Relaxed structures from a DFT study of gaseous SiMeI3; name: triiodo(methyl)silane

They can include metastable forms and fragments. An ion may have rearranged or come apart. Learned potentials proposed many of the starting structures.

The neutral form of SiMeI3 (1 C, 3 H, 3 I and 1 Si atoms, singlet), relaxed in ωB97X-D3(BJ):
8
pbc="F F F"
Si 0.472 0.458 0.37
C -0.686 -0.665 -0.538
H -0.44 -1.706 -0.317
H -0.596 -0.495 -1.613
H -1.714 -0.465 -0.227
I 0.284 0.09 2.745
I -0.063 2.758 -0.109
I 2.743 0.025 -0.31

The cation of SiMeI3 (1 C, 3 H, 3 I and 1 Si atoms, charge +1, doublet), relaxed in ωB97X-D3(BJ):
8
pbc="F F F"
Si 0.562 0.296 0.269
C -0.685 -0.681 -0.657
H -0.502 -1.746 -0.492
H -0.583 -0.473 -1.725
H -1.696 -0.428 -0.33
I 0.106 0.403 2.682
I -0.037 2.671 0.481
I 2.834 -0.042 -0.228

The anion of SiMeI3 (1 C, 3 H, 3 I and 1 Si atoms, charge -1, doublet), relaxed in ωB97X-D3(BJ):
8
pbc="F F F"
Si 0.356 0.708 0.518
C -0.548 -0.627 -0.463
H -0.295 -1.613 -0.069
H -0.274 -0.563 -1.517
H -1.626 -0.47 -0.364
I -0.213 -0.237 2.933
I -0.157 2.716 -1.136
I 2.756 0.084 0.098
